Relaxed structures from a DFT study of SiMe3Cl adsorbed on amorphous Si2N2O with 1.7 NH2, 3.4 OH and 3.4 NH per nm²

They can include metastable forms and reference structures, such as a clean host or a free molecule. Learned potentials proposed many of the starting structures, and made any amorphous part.

A slab (C3ClH33N38O18Si36), relaxed in r2SCAN+rVV10 with the first 43 atoms held:
129
Lattice="10.922 0 0 0.0679 10.7905 0 0 0 33" pbc="T T F"
H 0.708 9.594 5
H 10.115 7.177 5.79
N 0.896 10.101 5.853
H 7.609 5.787 5.981
H 4.85 7.588 6.139
H 3.106 3.447 6.18
H 0.412 4.178 6.151
H 6.426 8.573 6.28
H 3.903 5.499 6.486
H 7.761 3.693 6.649
O 9.733 1.228 6.785
H 4.053 0.94 6.923
N 7.094 8.241 6.956
Si 10.594 10.637 6.956
N 2.712 3.195 7.079
Si 4.576 6.609 7.206
Si 7.427 6.565 7.23
Si 10.137 7.73 7.165
N 9.49 9.339 7.226
N 7.232 0.273 7.261
Si 1.631 9.395 7.302
H 3.095 9.39 7.338
N 7.762 3.068 7.436
Si 1.142 3.917 7.402
H 6.286 0.528 7.525
Si 8.35 1.5 7.583
N 0.922 7.84 7.628
Si 3.59 1.934 7.909
Si 7.85 9.495 7.861
N 6.018 6.035 8.082
N 8.939 6.819 8.06
N 0.775 10.541 8.269
N 3.588 7.161 8.469
O 0.424 2.97 8.571
N 1.164 5.246 8.554
Si 1.85 6.815 8.665
O 4.874 2.335 8.835
O 2.588 1.441 9.069
Si 8.107 3.356 9.133
N 8.503 1.684 9.304
N 9.365 4.446 9.44
Si 9.002 6.091 9.548
Si 0.161 4.258 9.594
Si 1.457 0.44 9.608
N 7.651 9.66 9.611
Si 6.163 5.466 9.729
N 6.687 3.828 9.954
Si 3.832 7.173 10.188
Si 7.765 0.538 10.257
Si 5.566 2.567 10.289
O 10.335 6.608 10.293
N 2.101 7.255 10.347
O 2.449 10.034 10.27
N 7.524 6.309 10.388
O 4.796 5.89 10.498
N 0.432 1.041 10.886
N 6.265 1.111 10.974
O 4.386 8.37 11.143
Si 1.802 8.78 11.065
N 0.132 9.108 11.071
O 4.59 3.364 11.291
N 0.417 4.024 11.323
Si 7.956 9.21 11.32
N 8.795 10.728 11.537
Si 10.422 7.641 11.554
Si 10.464 10.614 11.68
Si 0.827 2.423 11.866
Si 8.008 6.412 12.03
N 8.822 7.917 11.974
N 2.446 2.239 12.33
N 6.625 9.331 12.412
Si 5.916 0.176 12.452
Si 3.683 3.375 12.6
Si 10.739 5.074 12.72
N 0.359 6.745 12.71
N 2.304 8.678 12.718
Si 3.978 8.979 12.655
N 8.978 5.157 12.767
N 4.3 10.685 12.753
O 3.196 4.827 13.107
O 10.887 2.148 13.256
N 6.86 6.455 13.275
O 10.719 10.464 13.307
Si 3.238 1.134 13.413
O 6.588 0.978 13.721
Si 6.439 8.091 13.696
O 6.786 3.698 13.794
Si 1.371 7.675 13.779
N 4.373 2.419 13.876
Si 7.67 5.056 13.977
N 4.769 8.216 13.954
N 0.627 4.564 14.146
Si 0.321 0.879 14.222
Si 6.029 2.37 14.366
H 4.239 7.458 14.384
N 2.004 0.687 14.513
Si 2.259 5.014 14.461
H 0.339 3.694 14.562
H 10.768 9.07 14.557
N 2.358 6.684 14.782
O 0.519 8.481 14.921
O 7.367 8.396 15.009
H 2.268 10.759 15.2
H 3.375 3.4 15.456
H 9.534 0.944 15.646
N 8.028 5.234 15.619
H 7.146 9.157 15.557
O 10.495 0.978 15.656
O 2.838 4.164 15.721
H 2.179 6.906 15.755
H 8.487 6.084 15.916
H 3.848 9.499 15.917
N 6.363 2.301 16.034
H 8.341 4.434 16.148
H 6.151 1.464 16.559
H 6.201 3.124 16.594
H 5.632 7.021 16.556
H 2.528 9.107 17.037
C 3.507 9.587 16.953
H 3.39 10.643 17.21
H 4.282 6.427 17.532
C 5.18 7.051 17.548
Cl 6.519 9.943 17.818
Si 4.768 8.787 18.054
H 5.891 6.601 18.244
C 4.314 8.909 19.85
H 3.412 8.324 20.048
H 4.115 9.942 20.14
H 5.111 8.523 20.488

A slab (C3ClH33N38O18Si36), relaxed in r2SCAN+rVV10 with the first 43 atoms held:
129
Lattice="10.922 0 0 0.0679 10.7905 0 0 0 33" pbc="T T F"
H 0.708 9.594 5
H 10.115 7.177 5.79
N 0.896 10.101 5.853
H 7.609 5.787 5.981
H 4.85 7.588 6.139
H 3.106 3.447 6.18
H 0.412 4.178 6.151
H 6.426 8.573 6.28
H 3.903 5.499 6.486
H 7.761 3.693 6.649
O 9.733 1.228 6.785
H 4.053 0.94 6.923
N 7.094 8.241 6.956
Si 10.594 10.637 6.956
N 2.712 3.195 7.079
Si 4.576 6.609 7.206
Si 7.427 6.565 7.23
Si 10.137 7.73 7.165
N 9.49 9.339 7.226
N 7.232 0.273 7.261
Si 1.631 9.395 7.302
H 3.095 9.39 7.338
N 7.762 3.068 7.436
Si 1.142 3.917 7.402
H 6.286 0.528 7.525
Si 8.35 1.5 7.583
N 0.922 7.84 7.628
Si 3.59 1.934 7.909
Si 7.85 9.495 7.861
N 6.018 6.035 8.082
N 8.939 6.819 8.06
N 0.775 10.541 8.269
N 3.588 7.161 8.469
O 0.424 2.97 8.571
N 1.164 5.246 8.554
Si 1.85 6.815 8.665
O 4.874 2.335 8.835
O 2.588 1.441 9.069
Si 8.107 3.356 9.133
N 8.503 1.684 9.304
N 9.365 4.446 9.44
Si 9.002 6.091 9.548
Si 0.161 4.258 9.594
Si 1.457 0.441 9.607
N 7.654 9.661 9.611
Si 6.164 5.469 9.731
N 6.686 3.83 9.953
Si 3.832 7.177 10.186
Si 7.767 0.539 10.259
Si 5.566 2.568 10.29
O 10.337 6.608 10.288
N 2.1 7.255 10.346
O 2.45 10.035 10.266
N 7.525 6.31 10.395
O 4.798 5.895 10.501
N 0.435 1.042 10.888
N 6.267 1.113 10.975
O 4.381 8.383 11.128
Si 1.804 8.781 11.062
N 0.134 9.11 11.068
O 4.592 3.364 11.296
N 0.425 4.02 11.321
Si 7.96 9.209 11.317
Si 10.427 7.641 11.548
N 8.798 10.729 11.539
Si 10.467 10.614 11.681
Si 0.836 2.419 11.87
Si 8.018 6.414 12.037
N 8.83 7.919 11.973
N 2.453 2.233 12.341
Si 5.916 0.174 12.45
N 6.624 9.329 12.403
Si 3.689 3.371 12.609
Si 3.976 8.975 12.649
Si 10.751 5.072 12.712
N 0.365 6.742 12.7
N 2.302 8.681 12.715
N 8.992 5.151 12.755
N 4.303 10.681 12.754
O 3.203 4.823 13.118
O 10.9 2.145 13.262
N 6.898 6.461 13.311
O 10.727 10.468 13.309
Si 3.248 1.127 13.425
O 6.595 0.972 13.723
Si 6.435 8.095 13.692
O 6.805 3.696 13.795
Si 1.371 7.675 13.774
N 4.385 2.414 13.881
N 4.766 8.178 13.915
Si 7.704 5.044 13.978
N 0.628 4.564 14.144
Si 0.336 0.877 14.23
Si 6.041 2.37 14.365
H 4.229 7.459 14.394
N 2.017 0.68 14.53
H 0.344 3.687 14.549
Si 2.258 5.014 14.467
H 10.772 9.082 14.527
N 2.346 6.684 14.788
O 0.499 8.474 14.904
O 7.337 8.505 15.004
H 2.297 10.774 15.237
H 7.19 9.413 15.289
H 3.367 3.398 15.477
H 9.535 1.005 15.629
N 8.106 5.189 15.617
O 10.497 0.983 15.657
O 2.828 4.164 15.729
H 2.13 6.906 15.755
H 8.657 5.99 15.894
N 6.389 2.328 16.036
H 8.395 4.361 16.118
H 6.284 3.197 16.542
H 6.012 1.564 16.581
H 5.941 6.911 16.59
Cl 4.715 10.184 16.719
H 4.196 6.862 16.88
C 5.164 7.046 17.345
H 7.699 9.022 17.788
H 5.312 6.281 18.114
Si 5.274 8.722 18.128
C 7.015 9.129 18.632
H 7.096 10.146 19.019
H 3.049 8.739 19.199
H 7.347 8.443 19.416
C 4.073 8.911 19.534
H 4.122 9.912 19.966
H 4.295 8.188 20.324

A slab (C3ClH33N38O18Si36), relaxed in r2SCAN+rVV10 with the first 43 atoms held:
129
Lattice="10.922 0 0 0.0679 10.7905 0 0 0 33" pbc="T T F"
H 0.708 9.594 5
H 10.115 7.177 5.79
N 0.896 10.101 5.853
H 7.609 5.787 5.981
H 4.85 7.588 6.139
H 3.106 3.447 6.18
H 0.412 4.178 6.151
H 6.426 8.573 6.28
H 3.903 5.499 6.486
H 7.761 3.693 6.649
O 9.733 1.228 6.785
H 4.053 0.94 6.923
N 7.094 8.241 6.956
Si 10.594 10.637 6.956
N 2.712 3.195 7.079
Si 4.576 6.609 7.206
Si 7.427 6.565 7.23
Si 10.137 7.73 7.165
N 9.49 9.339 7.226
N 7.232 0.273 7.261
Si 1.631 9.395 7.302
H 3.095 9.39 7.338
N 7.762 3.068 7.436
Si 1.142 3.917 7.402
H 6.286 0.528 7.525
Si 8.35 1.5 7.583
N 0.922 7.84 7.628
Si 3.59 1.934 7.909
Si 7.85 9.495 7.861
N 6.018 6.035 8.082
N 8.939 6.819 8.06
N 0.775 10.541 8.269
N 3.588 7.161 8.469
O 0.424 2.97 8.571
N 1.164 5.246 8.554
Si 1.85 6.815 8.665
O 4.874 2.335 8.835
O 2.588 1.441 9.069
Si 8.107 3.356 9.133
N 8.503 1.684 9.304
N 9.365 4.446 9.44
Si 9.002 6.091 9.548
Si 0.161 4.258 9.594
Si 1.457 0.441 9.608
N 7.651 9.657 9.614
Si 6.161 5.465 9.728
N 6.686 3.828 9.954
Si 3.833 7.178 10.188
Si 7.765 0.536 10.254
Si 5.567 2.564 10.289
O 10.335 6.604 10.295
N 2.102 7.256 10.347
O 2.448 10.036 10.271
N 7.522 6.308 10.384
O 4.795 5.892 10.498
N 0.429 1.042 10.883
N 6.265 1.107 10.966
O 4.389 8.378 11.138
Si 1.802 8.781 11.067
N 0.131 9.107 11.071
O 4.6 3.361 11.301
N 0.419 4.02 11.323
Si 7.956 9.213 11.328
N 8.797 10.73 11.536
Si 10.419 7.641 11.555
Si 10.464 10.613 11.678
Si 0.83 2.417 11.867
Si 7.994 6.41 12.027
N 8.819 7.912 11.973
N 2.45 2.228 12.325
N 6.636 9.345 12.433
Si 5.926 0.191 12.46
Si 3.676 3.374 12.6
Si 10.743 5.074 12.71
N 0.359 6.745 12.709
N 2.306 8.684 12.719
Si 3.983 8.981 12.656
N 8.977 5.154 12.76
N 4.312 10.69 12.767
O 3.168 4.819 13.098
O 10.898 2.148 13.262
N 6.854 6.446 13.275
O 10.726 10.468 13.304
Si 3.241 1.133 13.421
O 6.609 1.042 13.689
Si 6.444 8.095 13.706
Si 1.374 7.677 13.781
N 4.36 2.432 13.889
N 4.773 8.208 13.941
O 6.738 3.771 13.98
Si 7.713 5.076 13.996
Si 0.327 0.876 14.228
N 0.6 4.575 14.157
Si 6.003 2.374 14.408
H 4.255 7.458 14.393
N 2.009 0.687 14.523
H 0.333 3.681 14.537
Si 2.244 5.011 14.463
H 10.786 9.097 14.533
N 2.352 6.677 14.773
O 0.506 8.481 14.911
O 7.354 8.495 15.007
H 2.285 10.777 15.226
H 3.348 3.376 15.421
H 7.73 7.726 15.459
H 9.537 0.891 15.647
N 8.332 5.366 15.553
H 9.327 5.539 15.627
O 10.497 0.962 15.658
O 2.811 4.134 15.706
H 2.296 6.926 15.753
H 4.159 9.623 15.917
N 6.269 2.156 16.079
H 8.001 4.829 16.34
H 6.18 1.223 16.453
H 5.925 2.836 16.74
H 2.723 9.176 16.861
C 3.727 9.606 16.922
Cl 5.073 6.725 17.198
H 6.946 9.533 17.168
H 3.631 10.632 17.292
Si 4.837 8.624 18.045
C 6.513 9.414 18.163
H 6.434 10.397 18.638
H 7.199 8.812 18.761
H 3.108 7.849 19.629
C 4.067 8.362 19.716
H 3.893 9.321 20.21
H 4.713 7.762 20.359

A slab (C3ClH33N38O18Si36), relaxed in r2SCAN+rVV10 with the first 43 atoms held:
129
Lattice="10.922 0 0 0.0679 10.7905 0 0 0 33" pbc="T T F"
H 0.708 9.594 5
H 10.115 7.177 5.79
N 0.896 10.101 5.853
H 7.609 5.787 5.981
H 4.85 7.588 6.139
H 3.106 3.447 6.18
H 0.412 4.178 6.151
H 6.426 8.573 6.28
H 3.903 5.499 6.486
H 7.761 3.693 6.649
O 9.733 1.228 6.785
H 4.053 0.94 6.923
N 7.094 8.241 6.956
Si 10.594 10.637 6.956
N 2.712 3.195 7.079
Si 4.576 6.609 7.206
Si 7.427 6.565 7.23
Si 10.137 7.73 7.165
N 9.49 9.339 7.226
N 7.232 0.273 7.261
Si 1.631 9.395 7.302
H 3.095 9.39 7.338
N 7.762 3.068 7.436
Si 1.142 3.917 7.402
H 6.286 0.528 7.525
Si 8.35 1.5 7.583
N 0.922 7.84 7.628
Si 3.59 1.934 7.909
Si 7.85 9.495 7.861
N 6.018 6.035 8.082
N 8.939 6.819 8.06
N 0.775 10.541 8.269
N 3.588 7.161 8.469
O 0.424 2.97 8.571
N 1.164 5.246 8.554
Si 1.85 6.815 8.665
O 4.874 2.335 8.835
O 2.588 1.441 9.069
Si 8.107 3.356 9.133
N 8.503 1.684 9.304
N 9.365 4.446 9.44
Si 9.002 6.091 9.548
Si 0.161 4.258 9.594
Si 1.457 0.441 9.608
N 7.651 9.657 9.613
Si 6.16 5.465 9.727
N 6.686 3.828 9.954
Si 3.833 7.178 10.188
Si 7.765 0.536 10.254
Si 5.567 2.564 10.289
O 10.335 6.604 10.296
N 2.102 7.256 10.348
O 2.447 10.035 10.271
N 7.522 6.307 10.383
O 4.795 5.892 10.497
N 0.43 1.042 10.884
N 6.265 1.107 10.966
O 4.389 8.378 11.139
Si 1.802 8.781 11.068
N 0.131 9.107 11.072
O 4.601 3.361 11.302
N 0.419 4.021 11.324
Si 7.956 9.213 11.327
N 8.797 10.73 11.536
Si 10.419 7.641 11.556
Si 10.464 10.614 11.678
Si 0.83 2.417 11.867
Si 7.994 6.409 12.026
N 8.818 7.911 11.973
N 2.45 2.229 12.325
N 6.635 9.344 12.431
Si 5.926 0.191 12.459
Si 3.677 3.375 12.6
Si 10.744 5.075 12.712
N 0.359 6.746 12.71
N 2.306 8.685 12.719
Si 3.983 8.982 12.656
N 8.978 5.154 12.761
N 4.312 10.691 12.767
O 3.17 4.821 13.099
O 10.898 2.148 13.262
N 6.851 6.444 13.271
O 10.725 10.469 13.305
Si 3.241 1.134 13.421
O 6.61 1.041 13.688
Si 6.444 8.093 13.703
Si 1.374 7.678 13.782
N 4.361 2.432 13.889
N 4.773 8.211 13.942
O 6.741 3.769 13.979
Si 7.712 5.077 13.995
Si 0.328 0.878 14.229
N 0.603 4.576 14.159
Si 6.004 2.372 14.408
H 4.252 7.467 14.402
N 2.009 0.69 14.523
H 0.337 3.681 14.537
Si 2.246 5.014 14.464
H 10.791 9.102 14.531
N 2.353 6.679 14.775
O 0.507 8.483 14.911
O 7.356 8.489 15.004
H 2.288 10.788 15.233
H 3.351 3.378 15.42
H 7.74 7.719 15.447
N 8.328 5.377 15.552
H 9.323 5.542 15.627
H 9.54 0.898 15.653
O 10.5 0.963 15.661
O 2.818 4.138 15.707
H 2.293 6.929 15.755
H 4.274 9.71 15.909
N 6.269 2.154 16.079
H 7.989 4.854 16.344
H 6.183 1.22 16.451
H 5.918 2.831 16.74
H 2.844 9.312 16.883
C 3.854 9.731 16.919
H 7.071 9.572 17.119
Cl 5.083 6.817 17.269
H 3.778 10.768 17.261
Si 4.951 8.751 18.058
C 6.658 9.478 18.125
H 6.626 10.466 18.594
H 7.335 8.855 18.713
H 3.225 8.112 19.711
C 4.209 8.582 19.754
H 4.094 9.567 20.215
H 4.844 7.978 20.404
